Relaxed structures from a DFT study of an O vacancy near the interface of amorphous SiO2 on amorphous InGaZnO4 (model 2)

They can include metastable forms and reference structures, such as a clean host or a free molecule. Learned potentials proposed many of the starting structures, and made any amorphous part.

A periodic cell (Ga20In20O149Si35Zn20, charge +2), relaxed in r2SCAN:
244
Lattice="11 0 0 0 11 0 0 0 26.7144" pbc="T T T"
O 4.853 3.227 0.025
O 1.373 7.054 0.02
In 0.076 8.99 0.057
O 3.503 9.111 0.186
Zn 9 1.019 0.27
O 7.056 1.557 0.279
Zn 10.516 3.411 0.497
O 7.375 4.103 0.499
O 6.683 7.041 0.682
O 6.881 9.648 0.934
O 9.797 10.399 1.024
O 9.714 7.361 1.137
Ga 2.523 10.569 1.167
Zn 2.815 7.674 1.344
Zn 6.042 0.393 1.436
Zn 0.244 6.219 1.552
Zn 2.139 2.642 1.658
O 3.962 6.232 1.722
O 9.432 2.378 1.8
O 1.431 9.149 1.841
O 4.205 0.066 1.863
O 0.735 4.239 1.853
O 1.535 0.889 2.174
In 8.574 9.129 2.227
Zn 10.506 0.744 2.52
In 5.795 6.561 2.516
In 7.741 3.377 2.559
O 3.223 3.312 3.033
O 1.443 6.769 2.995
O 6.449 1.801 3.185
In 2.916 5.32 3.318
O 7.551 7.614 3.294
O 6.356 4.726 3.355
Ga 4.485 10.218 3.498
O 8.891 10.804 3.507
O 9.118 4.638 3.709
Ga 1.532 8.509 3.708
O 3.48 8.71 3.749
In 0.008 3.734 3.774
O 6.301 10.144 3.767
Zn 4.666 2.364 3.895
Zn 1.849 0.868 4.289
O 0.11 1.769 4.261
Ga 8.6 6.358 4.301
O 3.801 0.596 4.527
Ga 7.289 0.643 4.452
O 4.501 6.272 4.451
O 0.875 10.014 4.622
O 10.103 7.242 4.726
O 1.483 4.668 5.115
Ga 5.773 4.983 5.143
Zn 6.91 8.7 5.065
Zn 9.983 0.101 5.166
O 8.607 1.551 5.483
O 4.493 3.594 5.517
O 7.09 6.513 5.506
Ga 3.79 7.715 5.504
O 1.866 7.781 5.623
O 5.123 8.984 6.019
Ga 2.725 3.608 6.128
O 8.3 9.736 6.05
O 6.192 0.928 6.203
In 0.274 6.37 6.176
O 2.322 1.805 6.293
O 6.999 4.143 6.354
In 4.294 0.062 6.524
Ga 1.041 9.479 6.463
In 9.058 3.198 6.629
O 9.485 5.263 6.835
O 10.922 10.982 6.908
O 4.223 6.68 7.062
Ga 7.718 5.784 7.171
Zn 7.806 0.343 7.33
Zn 6.129 2.643 7.256
O 2.646 9.921 7.268
Ga 0.884 1.428 7.435
O 10.928 3.004 7.544
O 10.797 8.335 7.461
Ga 8.956 8.819 7.514
Zn 5.726 7.881 7.605
O 2.754 4.148 7.919
O 7.701 7.52 7.918
O 1.134 6.121 8.144
O 8.021 2.169 8.185
Ga 3.072 6.109 8.357
O 4.435 0.626 8.577
Zn 0.783 4.276 8.711
Zn 3.379 2.474 8.842
O 8.305 10.029 8.802
O 7.246 5.202 8.936
O 5.394 3.067 8.967
O 1.692 1.389 9.091
Ga 0.589 7.762 9.212
O 5.282 8.759 9.194
In 3.447 9.757 9.203
O 2.534 7.733 9.521
O 4.228 5.79 9.799
Ga 8.567 2.54 9.913
Ga 5.688 4.644 9.866
Ga 8.657 5.877 9.952
O 10.09 7.023 9.962
O 9.97 1.382 10.128
O 0.386 9.439 10.146
Zn 9.725 10.464 10.075
In 6.915 8.877 10.418
In 5.246 1.313 10.471
Ga 0.677 1.905 10.52
O 9.254 4.191 10.492
O 1.028 3.777 10.702
O 3.677 2.644 10.815
O 7.281 1.99 11.134
O 7.824 7.023 11.15
Ga 3.739 7.074 11.15
O 3.408 10.627 11.077
O 5.982 10.573 11.384
Ga 2.717 3.901 11.636
O 8.617 9.667 11.578
O 5.996 4.695 11.674
In 1.518 10.074 11.776
O 5.328 7.847 11.928
Zn 10.511 4.54 11.985
O 0.881 1.079 12.12
O 3.01 5.655 12.211
In 9.623 7.9 12.186
O 2.723 8.253 12.257
In 7.477 0.282 12.6
Zn 6.97 3.34 12.645
O 10.844 6.297 12.597
In 6.69 6.339 12.809
In 4.355 9.647 12.788
Zn 1.463 7.048 13.17
O 0.302 8.992 13.327
O 2.508 3.405 13.39
O 6.131 1.886 13.54
O 8.078 4.682 13.565
O 10.347 3.437 13.661
O 8.214 7.487 13.814
O 2.419 10.458 13.815
O 8.96 0.703 13.852
In 0.937 2.045 13.933
O 5.639 10.508 14.173
In 3.412 5.034 14.27
O 5.246 6.147 14.393
Si 1.116 9.816 14.509
Si 9.167 4.062 14.627
Si 5.585 1.015 14.8
O 0.145 0.045 14.99
O 2.129 6.491 15.057
Si 9.499 10.948 15.146
O 4.109 1.5 15.264
Si 8.167 8.056 15.332
O 8.96 9.448 15.284
O 8.323 2.983 15.482
O 4.009 8.199 15.557
Si 5.283 7.197 15.669
O 6.582 8.117 15.695
O 1.628 2.487 15.755
O 9.848 5.021 15.762
O 1.422 8.898 15.788
Si 2.512 7.742 16.047
O 6.571 1.145 16.087
Si 3.148 2.413 16.173
O 3.873 3.978 16.153
O 9.157 0.714 16.514
Si 7.978 1.813 16.535
O 8.814 7.213 16.526
O 5.102 6.213 16.941
Si 9.388 5.826 17.103
Si 4.663 4.737 17.425
O 2.581 7.491 17.623
O 3.167 1.986 17.711
O 5.931 3.869 17.829
O 8.254 5.025 17.927
O 7.976 2.375 18.042
O 10.547 6.193 18.17
O 0.753 0.81 18.422
Si 7.399 3.796 18.521
O 3.657 4.831 18.658
Si 2.014 1.801 18.822
Si 2.592 7.931 19.185
O 1.384 3.208 19.304
O 9.855 9.819 19.276
O 3.006 9.473 19.431
Si 10.868 0.075 19.581
Si 10.858 6.584 19.721
O 1.137 7.563 19.759
O 2.889 1.106 19.995
O 3.659 7.059 20.008
O 7.341 3.818 20.125
Si 3.808 5.468 20.151
O 9.966 1.178 20.383
O 0.129 5.194 20.529
O 9.698 7.465 20.454
Si 2.576 10.612 20.514
Si 9.294 9.027 20.622
O 0.979 10.503 20.63
Si 1.259 4.037 20.688
O 5.264 5.25 20.741
O 2.663 4.771 21.044
O 7.706 9.085 21.007
Si 6.513 4.464 21.354
Si 9.405 0.629 21.807
O 7.778 0.588 21.894
O 0.984 2.951 21.859
O 9.834 10.018 21.857
O 3.241 10.491 21.954
O 7.439 5.52 22.125
Si 7.26 10.066 22.249
O 5.922 3.311 22.316
O 5.68 9.873 22.414
O 10.043 1.539 22.981
Si 4.407 10.636 23.034
Si 0.454 2.3 23.222
O 8.821 7.486 23.343
O 4.916 1.125 23.397
O 9.678 5.092 23.399
Si 8.287 5.949 23.415
Si 5.367 2.643 23.651
O 7.91 9.841 23.741
O 1.401 1.257 24.057
O 4.011 3.356 24.255
O 0.414 3.481 24.327
O 1.002 6.011 24.376
Si 8.901 8.731 24.369
O 3.794 9.97 24.373
Si 10.794 4.94 24.522
O 6.527 2.824 24.793
O 7.502 5.688 24.778
O 3.247 7.383 24.915
O 10.365 9.131 24.866
Si 3.984 8.759 25.403
Si 2.144 6.343 25.469
O 5.585 8.53 25.464
Si 1.226 1.257 25.674
Si 3.541 3.509 25.783
O 8.149 8.27 25.783
O 2.829 4.944 25.987
O 10.194 4.976 26.073
O 10.772 1.741 26.232
O 2.4 2.371 26.305
O 1.552 10.803 26.29
Si 6.467 2.988 26.401
In 8.375 6.031 26.578
Si 6.729 8.45 26.561

A periodic cell (Ga20In20O149Si35Zn20, charge +2), relaxed in r2SCAN:
244
Lattice="11 0 0 0 11 0 0 0 26.7144" pbc="T T T"
O 4.864 3.276 0.062
In 10.988 8.885 0.067
O 3.551 9.026 0.216
Zn 9.12 1.135 0.32
O 7.085 1.583 0.353
Zn 10.774 3.547 0.629
O 7.39 4.104 0.585
O 6.684 6.958 0.672
O 6.819 9.556 0.866
O 9.777 10.416 1.003
Zn 5.964 0.255 1.09
Ga 2.499 10.434 1.1
O 9.627 7.426 1.237
Zn 2.674 7.513 1.274
Zn 2.889 2.126 1.638
O 3.943 6.143 1.665
O 4.184 0.214 1.752
O 9.546 2.458 1.847
O 1.371 9.125 1.81
O 0.587 4.563 2.104
O 1.629 0.788 2.194
In 8.495 9.175 2.239
Zn 10.823 6.436 2.388
Zn 10.589 0.686 2.491
In 5.717 6.632 2.506
In 7.817 3.352 2.644
O 3.346 3.257 3.023
O 1.584 6.899 3.013
In 2.8 5.226 3.198
O 7.461 7.665 3.334
O 6.49 1.966 3.379
Ga 4.537 10.335 3.428
O 6.737 5.033 3.484
O 8.902 10.842 3.483
Ga 1.668 8.624 3.674
O 3.568 8.808 3.696
O 6.332 10.223 3.702
In 0.017 3.586 3.821
Zn 4.737 2.402 4.091
Zn 1.889 0.85 4.328
O 0.126 1.631 4.261
O 9.057 4.189 4.272
Ga 8.312 6.113 4.279
O 10.06 6.732 4.304
O 4.458 6.267 4.377
O 3.841 0.627 4.532
Ga 7.327 0.673 4.466
O 0.891 10.009 4.628
Zn 6.904 8.729 5.027
O 1.497 4.662 5.077
Zn 9.995 0.043 5.162
Ga 5.711 5.106 5.247
Ga 3.793 7.709 5.466
O 8.629 1.451 5.611
O 4.48 3.686 5.565
O 7.031 6.607 5.635
O 1.869 7.79 5.599
O 5.126 8.983 5.988
O 8.358 9.662 5.963
Ga 2.7 3.644 6.142
In 0.227 6.369 6.079
O 6.195 0.956 6.229
O 2.317 1.834 6.262
O 6.95 4.231 6.407
In 4.34 0.037 6.538
In 9.029 3.33 6.453
Ga 1.06 9.479 6.47
O 9.469 5.401 6.935
O 10.949 10.971 6.92
O 4.246 6.649 7.014
O 2.678 9.9 7.244
Zn 7.916 0.462 7.308
Zn 6.17 2.671 7.301
Ga 7.695 5.852 7.27
Ga 0.844 1.481 7.381
O 10.918 3.08 7.391
O 10.76 8.304 7.359
Ga 8.927 8.851 7.504
Zn 5.705 7.91 7.589
O 2.737 4.167 7.929
O 7.674 7.593 8.043
O 8.059 2.315 8.14
O 1.128 6.146 8.073
Ga 3.067 6.117 8.326
O 4.4 0.645 8.58
Zn 0.741 4.301 8.656
O 8.336 10.133 8.73
Zn 3.366 2.485 8.834
O 1.649 1.461 9.04
O 5.385 3.079 8.992
O 7.231 5.239 9.001
Ga 0.586 7.762 9.155
O 5.26 8.791 9.176
In 3.415 9.774 9.203
O 2.532 7.729 9.485
O 4.22 5.805 9.78
Ga 8.566 2.601 9.879
Ga 5.671 4.654 9.894
Ga 8.676 5.912 9.973
O 10.099 7.075 9.968
O 0.443 9.489 10.035
Zn 9.761 10.495 10.017
O 9.957 1.424 10.097
In 6.912 8.873 10.382
In 5.23 1.325 10.471
Ga 0.663 1.943 10.498
O 9.266 4.228 10.5
O 1.015 3.815 10.675
O 3.647 2.646 10.814
O 7.283 2.021 11.105
Ga 3.727 7.084 11.128
O 3.4 10.649 11.072
O 7.828 7.042 11.174
O 5.989 10.578 11.359
O 8.636 9.684 11.509
Ga 2.699 3.924 11.618
O 5.954 4.705 11.705
In 1.499 10.089 11.747
O 5.315 7.855 11.906
Zn 10.519 4.557 11.992
O 0.864 1.095 12.089
O 2.998 5.675 12.203
In 9.607 7.921 12.205
O 2.704 8.269 12.225
In 7.505 0.306 12.536
Zn 6.961 3.348 12.643
O 10.828 6.314 12.614
In 6.672 6.355 12.816
In 4.347 9.655 12.766
Zn 1.465 7.051 13.153
O 0.283 9.018 13.294
O 2.478 3.43 13.373
O 6.135 1.865 13.508
O 8.067 4.696 13.561
O 10.333 3.439 13.654
O 8.952 0.691 13.836
O 8.188 7.513 13.822
O 2.402 10.47 13.792
In 0.927 2.048 13.913
O 5.615 10.493 14.165
In 3.402 5.04 14.266
O 5.229 6.167 14.399
Si 1.103 9.827 14.487
Si 9.154 4.068 14.619
Si 5.581 1.004 14.774
O 0.135 0.052 14.977
O 2.124 6.5 15.056
Si 9.489 10.952 15.139
O 4.109 1.51 15.236
Si 8.151 8.066 15.346
O 8.954 9.453 15.3
O 8.301 2.99 15.467
O 3.994 8.213 15.576
O 1.622 2.478 15.736
Si 5.264 7.207 15.683
O 6.569 8.119 15.725
O 9.839 5.019 15.759
O 1.402 8.9 15.761
O 6.563 1.14 16.064
O 3.86 3.971 16.147
Si 2.494 7.753 16.052
Si 3.141 2.402 16.158
O 9.152 0.731 16.5
Si 7.963 1.818 16.52
O 8.809 7.212 16.527
O 5.067 6.214 16.946
Si 9.383 5.824 17.101
Si 4.644 4.729 17.422
O 2.547 7.521 17.633
O 3.154 1.954 17.691
O 5.922 3.877 17.824
O 8.25 5.024 17.927
O 7.958 2.374 18.029
O 10.546 6.188 18.165
O 0.747 0.771 18.43
Si 7.39 3.796 18.515
O 3.636 4.799 18.654
Si 2.01 1.768 18.812
Si 2.583 7.91 19.211
O 1.372 3.172 19.291
O 9.859 9.788 19.292
O 3.006 9.441 19.504
Si 10.864 0.05 19.598
Si 10.845 6.554 19.725
O 1.135 7.518 19.791
O 2.893 1.082 19.986
O 3.665 7.019 19.998
O 7.335 3.814 20.121
Si 3.783 5.427 20.151
O 9.953 1.144 20.4
O 0.091 5.147 20.515
O 9.681 7.434 20.454
Si 9.282 8.995 20.63
Si 2.571 10.607 20.555
Si 1.229 3.998 20.675
O 0.972 10.499 20.661
O 5.22 5.169 20.768
O 2.622 4.75 21.036
O 7.689 9.067 21.003
Si 6.506 4.433 21.362
Si 9.409 0.59 21.83
O 0.969 2.902 21.842
O 7.783 0.562 21.926
O 9.822 9.974 21.873
O 3.215 10.545 22.012
O 7.397 5.52 22.129
Si 7.24 10.042 22.249
O 5.988 3.26 22.346
O 5.654 9.896 22.396
O 10.062 1.485 23.006
Si 4.404 10.651 23.073
Si 0.465 2.272 23.225
O 8.833 7.434 23.337
O 9.631 5.016 23.387
Si 8.266 5.908 23.42
O 4.928 1.126 23.486
Si 5.41 2.644 23.694
O 7.864 9.772 23.743
O 1.43 1.263 24.079
O 4.074 3.413 24.267
O 0.425 3.466 24.308
O 0.952 5.995 24.308
Si 8.892 8.687 24.353
O 3.827 9.963 24.42
Si 10.764 4.905 24.503
O 7.492 5.657 24.794
O 6.554 2.818 24.858
O 3.216 7.366 24.853
O 10.337 9.124 24.861
Si 2.071 6.361 25.412
O 5.573 8.409 25.417
Si 3.979 8.698 25.395
Si 1.287 1.273 25.7
Si 3.56 3.561 25.78
O 8.159 8.191 25.771
O 2.765 4.952 25.954
O 10.186 4.938 26.053
O 10.898 1.845 26.334
O 2.528 2.327 26.312
O 1.57 10.79 26.257
Si 6.486 3.014 26.462
Si 6.718 8.331 26.511
In 8.407 5.971 26.591
O 1.31 7.114 26.631

A periodic cell (Ga20In20O149Si35Zn20), relaxed in r2SCAN:
244
Lattice="11 0 0 0 11 0 0 0 26.7144" pbc="T T T"
In 8.476 5.873 0.089
In 10.983 8.965 0.08
O 7.022 1.507 0.211
O 3.511 9.027 0.15
Zn 9.062 1.164 0.277
Zn 10.749 3.545 0.586
O 7.304 4.019 0.557
O 6.692 6.921 0.713
O 6.785 9.512 0.892
Zn 5.916 0.224 1.021
O 9.757 10.504 1.005
Ga 2.535 10.492 1.105
Zn 2.601 7.532 1.229
O 9.663 7.658 1.292
Zn 2.345 2.508 1.732
O 3.894 6.236 1.7
O 4.223 0.039 1.787
O 9.548 2.472 1.829
O 1.439 9.135 1.82
O 1.048 4.042 1.995
O 1.618 0.808 2.184
In 8.47 9.211 2.249
Zn 10.561 0.711 2.471
In 5.68 6.656 2.547
In 7.842 3.448 2.621
Zn 10.531 6.472 2.556
O 3.546 3.321 2.926
O 1.395 6.811 2.993
In 2.772 5.215 3.174
O 6.574 1.974 3.351
O 7.411 7.675 3.397
Ga 4.536 10.248 3.449
O 8.916 10.81 3.529
O 6.7 5.046 3.554
In 10.974 3.614 3.736
Ga 1.64 8.548 3.661
O 3.546 8.728 3.76
O 6.332 10.203 3.766
Zn 4.772 2.341 3.985
Zn 1.88 0.818 4.294
O 0.126 1.645 4.256
Ga 8.246 6.125 4.295
Ga 7.347 0.666 4.429
O 9.06 4.158 4.399
O 4.42 6.209 4.43
O 3.83 0.588 4.505
O 9.967 6.787 4.52
O 0.902 9.966 4.63
O 1.499 4.616 5.076
Zn 6.887 8.728 5.08
Zn 10.057 0.059 5.158
Ga 5.677 5.028 5.261
Ga 3.77 7.664 5.496
O 8.62 1.351 5.64
O 4.518 3.561 5.568
O 1.845 7.735 5.614
O 7 6.594 5.767
O 5.108 8.934 6.033
Ga 2.72 3.58 6.11
In 0.26 6.297 6.129
O 8.322 9.59 6.082
O 6.172 0.922 6.25
O 2.324 1.767 6.285
In 9.035 3.234 6.42
O 6.956 4.174 6.419
In 4.297 0.05 6.519
Ga 1.077 9.449 6.47
O 10.97 10.944 6.938
O 4.183 6.609 7.071
O 9.521 5.291 7.188
Zn 7.869 0.372 7.289
Zn 6.128 2.628 7.299
Ga 7.689 5.729 7.3
O 2.693 9.856 7.254
Ga 0.861 1.464 7.424
O 10.829 8.29 7.439
O 10.874 3.01 7.454
Zn 5.65 7.81 7.6
Ga 9.001 8.796 7.562
O 2.826 4.105 7.865
O 8.039 2.256 8.131
O 1.098 6.082 8.184
Ga 3.016 5.936 8.338
O 7.95 7.425 8.255
O 4.385 0.628 8.587
Zn 10.994 4.506 8.703
Zn 3.318 2.495 8.849
O 8.362 10.09 8.787
O 5.396 3.031 9.032
O 1.649 1.406 9.096
O 7.14 5.218 9.056
Ga 0.651 7.8 9.203
O 5.356 8.791 9.151
In 3.47 9.75 9.196
O 2.568 7.75 9.53
Ga 8.579 2.693 9.815
O 4.139 5.737 9.835
Ga 8.629 6.164 9.789
Ga 5.614 4.615 9.94
O 0.506 9.558 10.042
Zn 9.836 10.559 9.991
O 10.21 7.12 10.115
O 9.938 1.495 10.177
O 9.441 4.389 10.167
In 7.007 8.986 10.339
In 5.21 1.327 10.462
Ga 0.672 1.993 10.514
O 3.644 2.67 10.836
O 1.002 3.824 10.803
O 7.337 2.169 11.11
Ga 3.684 7.103 11.123
O 3.482 10.642 11.084
O 7.838 7.132 11.163
O 6.083 10.646 11.366
O 8.727 9.759 11.524
Ga 2.696 3.951 11.642
O 5.886 4.744 11.764
In 1.55 10.134 11.756
Zn 10.525 4.66 11.906
O 5.28 7.871 11.9
O 0.888 1.116 12.104
O 2.953 5.715 12.237
In 9.637 7.96 12.21
O 2.692 8.298 12.262
In 7.658 0.443 12.431
Zn 6.908 3.398 12.681
O 10.781 6.328 12.753
In 6.668 6.422 12.778
In 4.386 9.661 12.777
Zn 1.454 7.07 13.163
O 0.291 9.063 13.315
O 2.561 3.44 13.413
O 6.188 1.834 13.493
O 8.067 4.752 13.532
O 10.328 3.488 13.607
O 8.165 7.587 13.818
O 2.425 10.503 13.811
O 9.007 0.766 13.852
In 0.936 2.116 13.892
O 5.572 10.479 14.234
In 3.445 5.089 14.258
O 5.267 6.21 14.421
Si 1.124 9.861 14.498
Si 9.161 4.115 14.578
Si 5.604 1.002 14.768
O 0.161 0.078 15.018
O 2.148 6.518 15.074
Si 9.518 0.008 15.15
O 4.147 1.57 15.216
Si 8.162 8.123 15.344
O 8.935 9.526 15.318
O 8.29 3.047 15.436
O 4.017 8.236 15.613
O 1.628 2.499 15.733
O 9.845 5.04 15.745
Si 5.29 7.236 15.711
O 6.597 8.143 15.79
O 1.428 8.927 15.773
O 6.584 1.176 16.065
Si 3.155 2.434 16.132
Si 2.511 7.772 16.058
O 3.867 4.006 16.158
O 9.176 0.806 16.504
Si 7.975 1.881 16.504
O 8.88 7.268 16.496
O 5.088 6.235 16.97
Si 9.392 5.86 17.074
Si 4.643 4.756 17.435
O 2.549 7.515 17.639
O 3.171 1.954 17.661
O 5.91 3.901 17.867
O 8.217 5.101 17.89
O 7.977 2.453 18.013
O 10.552 6.174 18.157
O 0.758 0.77 18.403
Si 7.396 3.863 18.521
O 3.626 4.833 18.659
Si 2.023 1.767 18.777
O 1.395 3.179 19.25
Si 2.574 7.914 19.21
O 9.883 9.763 19.26
O 2.995 9.448 19.476
Si 10.866 0.045 19.564
Si 10.85 6.54 19.717
O 1.125 7.524 19.786
O 2.905 1.082 19.954
O 3.644 7.035 20.025
O 7.377 3.908 20.13
Si 3.787 5.442 20.162
O 9.93 1.131 20.344
O 9.682 7.417 20.44
O 0.117 5.133 20.498
Si 2.572 10.614 20.533
Si 9.292 8.984 20.606
O 0.973 10.518 20.639
Si 1.25 3.976 20.654
O 5.242 5.22 20.75
O 2.64 4.728 21.036
O 7.699 9.051 20.966
Si 6.501 4.458 21.384
Si 9.396 0.588 21.786
O 0.985 2.84 21.774
O 9.827 9.977 21.832
O 7.772 0.543 21.874
O 3.216 10.525 21.982
Si 7.244 10.021 22.22
O 5.917 3.239 22.265
O 7.335 5.499 22.261
O 5.654 9.874 22.33
O 10.04 1.505 22.942
Si 4.416 10.626 23.037
Si 0.466 2.249 23.179
O 4.929 1.106 23.421
O 9.634 5.014 23.365
O 8.815 7.432 23.36
Si 8.272 5.901 23.517
Si 5.358 2.639 23.64
O 7.86 9.764 23.708
O 1.388 1.212 24.035
O 4 3.373 24.195
O 0.47 3.476 24.211
O 0.972 6 24.229
Si 8.875 8.688 24.382
O 3.868 9.934 24.379
Si 10.795 4.904 24.458
O 6.512 2.845 24.776
O 3.23 7.356 24.782
O 7.598 5.661 24.933
O 10.319 9.165 24.852
Si 2.069 6.377 25.358
O 5.58 8.357 25.429
Si 3.991 8.671 25.37
Si 1.234 1.268 25.665
Si 3.498 3.538 25.725
O 8.154 8.221 25.79
O 2.766 4.967 25.896
O 10.263 4.923 26.01
O 10.819 1.839 26.226
O 2.425 2.358 26.246
O 1.545 10.807 26.269
Si 6.42 2.966 26.397
O 1.293 7.15 26.548
Si 6.722 8.28 26.536
O 4.808 3.232 26.68

A periodic cell (Ga20In20O149Si35Zn20, charge +1, net moment 1 μB), relaxed in r2SCAN:
244
Lattice="11 0 0 0 11 0 0 0 26.7144" pbc="T T T"
O 4.846 3.298 0.004
In 0.016 8.956 0.072
O 3.51 9.043 0.166
Zn 9.087 1.132 0.297
O 7.052 1.58 0.295
Zn 10.719 3.539 0.585
O 7.363 4.095 0.555
O 6.668 6.974 0.69
O 6.802 9.578 0.861
O 9.765 10.442 1.011
Zn 5.931 0.299 1.097
Ga 2.537 10.508 1.132
Zn 2.653 7.546 1.247
O 9.606 7.51 1.242
Zn 2.276 2.537 1.722
O 3.916 6.21 1.697
O 4.227 0.043 1.817
O 9.528 2.464 1.826
O 1.439 9.139 1.845
O 0.964 4.099 2.016
O 1.605 0.818 2.202
In 8.442 9.2 2.244
Zn 10.563 0.686 2.502
In 5.698 6.641 2.539
In 7.799 3.353 2.62
Zn 10.665 6.705 2.579
O 3.483 3.292 2.941
O 1.492 6.839 3.014
In 2.81 5.213 3.202
O 6.521 1.899 3.337
O 7.457 7.632 3.363
O 6.71 5.004 3.499
Ga 4.564 10.237 3.464
O 8.918 10.807 3.514
Ga 1.708 8.575 3.702
In 0.017 3.585 3.801
O 3.597 8.709 3.771
O 6.362 10.153 3.763
Zn 4.725 2.31 3.991
Zn 1.889 0.819 4.336
O 0.116 1.616 4.273
O 9.063 4.178 4.286
Ga 8.273 6.082 4.29
O 4.449 6.199 4.431
O 10.011 6.741 4.45
O 3.845 0.552 4.541
Ga 7.336 0.637 4.465
O 0.917 9.967 4.649
O 1.509 4.629 5.08
Zn 6.922 8.685 5.086
Zn 10.033 0.018 5.178
Ga 5.7 5.001 5.234
Ga 3.808 7.647 5.53
O 8.636 1.38 5.619
O 4.52 3.555 5.551
O 1.875 7.731 5.626
O 7.029 6.558 5.697
O 8.377 9.591 6.036
Ga 2.73 3.59 6.124
In 0.269 6.301 6.146
O 5.156 8.912 6.053
O 6.211 0.896 6.24
O 2.297 1.788 6.254
In 9.05 3.251 6.427
O 6.973 4.155 6.393
Ga 1.08 9.452 6.49
In 4.354 10.99 6.541
O 10.97 10.945 6.948
O 9.508 5.312 7.099
O 4.228 6.605 7.088
Zn 7.913 0.388 7.306
Zn 6.15 2.613 7.298
Ga 7.688 5.736 7.276
O 2.704 9.847 7.256
Ga 0.858 1.471 7.417
O 10.815 8.273 7.413
O 10.888 3.034 7.457
Ga 8.98 8.786 7.555
Zn 5.708 7.807 7.652
O 2.83 4.119 7.875
O 8.055 2.258 8.126
O 1.1 6.072 8.188
O 7.823 7.457 8.168
Ga 3.033 5.962 8.349
O 4.396 0.628 8.58
Zn 3.337 2.493 8.838
Zn 0.119 4.45 8.786
O 8.358 10.08 8.771
O 5.407 3.028 9.018
O 7.167 5.194 9.029
O 1.666 1.403 9.077
Ga 0.642 7.784 9.196
O 5.321 8.805 9.178
In 3.444 9.758 9.212
O 2.561 7.73 9.519
Ga 8.589 2.665 9.823
O 4.172 5.75 9.83
Ga 8.624 6.097 9.82
Ga 5.629 4.608 9.931
O 10.143 7.144 10.038
O 0.501 9.537 10.038
Zn 9.82 10.531 9.997
O 9.956 1.47 10.142
O 9.451 4.358 10.18
In 6.965 8.959 10.38
In 5.212 1.325 10.467
Ga 0.686 1.963 10.504
O 3.653 2.678 10.82
O 1.006 3.815 10.752
O 7.341 2.142 11.108
Ga 3.703 7.1 11.126
O 3.463 10.655 11.088
O 7.826 7.099 11.158
O 6.06 10.642 11.379
O 8.7 9.741 11.52
Ga 2.697 3.95 11.629
O 5.911 4.73 11.747
In 1.539 10.119 11.761
Zn 10.525 4.62 11.925
O 5.298 7.876 11.906
O 0.883 1.107 12.099
O 2.963 5.708 12.226
In 9.624 7.95 12.2
O 2.703 8.294 12.25
In 7.625 0.42 12.461
Zn 6.919 3.384 12.68
O 10.805 6.33 12.669
In 6.666 6.402 12.792
In 4.373 9.664 12.786
Zn 1.458 7.072 13.16
O 0.292 9.044 13.311
O 2.53 3.438 13.392
O 6.166 1.841 13.494
O 8.076 4.741 13.526
O 10.334 3.484 13.61
O 9.008 0.762 13.839
O 8.175 7.564 13.811
O 2.417 10.494 13.809
In 0.932 2.095 13.896
O 5.575 10.483 14.228
In 3.422 5.075 14.259
O 5.251 6.192 14.412
Si 1.117 9.851 14.498
Si 9.162 4.108 14.583
Si 5.59 1.005 14.772
O 0.154 0.071 15.005
O 2.132 6.517 15.065
Si 9.511 10.998 15.14
O 4.132 1.563 15.228
Si 8.157 8.112 15.335
O 8.927 9.516 15.291
O 8.295 3.034 15.43
O 4.006 8.229 15.593
O 1.618 2.499 15.731
O 9.84 5.042 15.743
Si 5.279 7.227 15.698
O 6.587 8.132 15.76
O 1.417 8.922 15.774
O 6.578 1.174 16.06
Si 3.142 2.433 16.142
Si 2.503 7.769 16.055
O 3.85 4.006 16.152
O 9.169 0.788 16.496
Si 7.973 1.868 16.498
O 8.867 7.266 16.496
O 5.076 6.235 16.962
Si 9.383 5.859 17.076
Si 4.633 4.755 17.427
O 2.549 7.52 17.635
O 3.151 1.975 17.675
O 5.903 3.893 17.838
O 8.21 5.092 17.885
O 7.976 2.441 18.003
O 10.537 6.184 18.162
O 0.742 0.791 18.416
Si 7.385 3.849 18.5
O 3.621 4.831 18.656
Si 2.007 1.787 18.795
Si 2.571 7.925 19.205
O 1.373 3.192 19.28
O 9.86 9.796 19.276
O 2.991 9.46 19.478
Si 10.857 0.066 19.58
Si 10.839 6.562 19.718
O 1.12 7.538 19.78
O 2.89 1.098 19.967
O 3.643 7.044 20.015
O 7.349 3.872 20.107
Si 3.776 5.451 20.154
O 9.937 1.156 20.377
O 9.675 7.443 20.443
O 0.098 5.16 20.513
Si 2.564 10.624 20.535
Si 9.281 9.007 20.617
O 0.966 10.522 20.645
Si 1.233 4.006 20.672
O 5.226 5.212 20.749
O 2.627 4.756 21.039
O 7.689 9.074 20.987
Si 6.503 4.467 21.354
Si 9.398 0.605 21.811
O 0.968 2.899 21.824
O 7.774 0.568 21.904
O 9.82 9.99 21.854
O 3.212 10.544 21.986
O 7.384 5.545 22.141
Si 7.236 10.047 22.236
O 5.958 3.286 22.311
O 5.649 9.899 22.364
O 10.047 1.508 22.98
Si 4.404 10.66 23.045
Si 0.457 2.279 23.213
O 8.835 7.45 23.345
O 4.925 1.14 23.427
O 9.619 5.027 23.381
Si 8.26 5.927 23.434
Si 5.38 2.663 23.663
O 7.856 9.781 23.728
O 1.408 1.255 24.06
O 4.031 3.404 24.235
O 0.424 3.484 24.28
O 0.939 6.013 24.286
Si 8.879 8.702 24.368
O 3.837 9.979 24.392
Si 10.759 4.92 24.493
O 6.535 2.836 24.811
O 7.492 5.675 24.806
O 3.203 7.388 24.8
O 10.318 9.163 24.868
Si 2.063 6.391 25.386
O 5.562 8.409 25.412
Si 3.969 8.71 25.37
Si 1.261 1.286 25.686
Si 3.527 3.571 25.76
O 8.138 8.204 25.771
O 2.77 4.989 25.922
O 10.184 4.951 26.044
O 10.841 1.832 26.269
O 2.449 2.384 26.282
O 1.564 10.82 26.284
Si 6.454 3.019 26.421
Si 6.699 8.342 26.518
In 8.387 5.964 26.625
O 1.299 7.156 26.596
